Cu2Ga4AsPSe4 (C222)

This crystal was built from CuAl2AsSe2 (I-4m2; itself a constructed crystal) by replacing 50% of the As by P in an ordered pattern, then replacing Al by Ga.

How was it computed?
r2SCAN: meta-GGA DFT (VASP), gave the structure
HSE06: hybrid DFT (VASP), at the r2SCAN geometry
PBEsol: plane-wave DFT (Quantum ESPRESSO), relaxed for itself

Computing times, on virtual CPUs of a shared Intel Xeon server
Method | k-points | One run
r2SCAN (VASP) | 5×5×5 | not given
PBEsol (Quantum ESPRESSO) | 5×5×5 | 4.2 min on 8 CPUs
HSE06 (VASP) | 3×3×3 | not given
One run is the wall time to compute the 12-atom cell from scratch, at fixed geometry with those k-points, plus any analysis of its bands, orbitals and charges, which differs between methods. Semilocal runs correct the energies, forces and stresses of HSE06 (VASP) for a coarse k-mesh, and a single run's time leaves them out.

The formation energy's elemental references include orthorhombic P. The HSE06 k-mesh is coarse, which can put its gap about 0.1 eV off.

Where are the atoms?
{"space_group": "C222 (No. 21)", "abc_angstrom": [5.558, 16.871, 5.56], "angles": [90, 90, 90], "sites": [["Ga", "8l", 0.245, 0.0817, 0.2448], ["Cu", "4k", 0.25, 0.25, 0.7487], ["P", "2a", 0, 0, 0], ["As", "2c", 0, 0.5, 0.5], ["Se", "4g", 0, 0.3313, 0], ["Se", "4h", 0, 0.1682, 0.5]]}

What does the calculation predict?
Property | Method and value
Band gap (eV) | r2SCAN gives 0.36, HSE06 gives 1.10, PBEsol gives 0.00
Formation energy (eV/atom) | r2SCAN gives −0.537, PBEsol gives −0.412
Volume per atom (Å³) | r2SCAN gives 21.72, PBEsol gives 21.42
Harmonic-mean electron mass (m_e) | r2SCAN gives 0.067
Harmonic-mean hole mass (m_e) | r2SCAN gives 0.18

In r2SCAN the gap is direct; the valence edge is mainly Cu d and Se p; the conduction edge is mainly Ga s and Se s.

What is known of its stability?
At 0 K, the machine-learned potential PET-OMAD-S finds no imaginary vibration in a supercell of 48 atoms.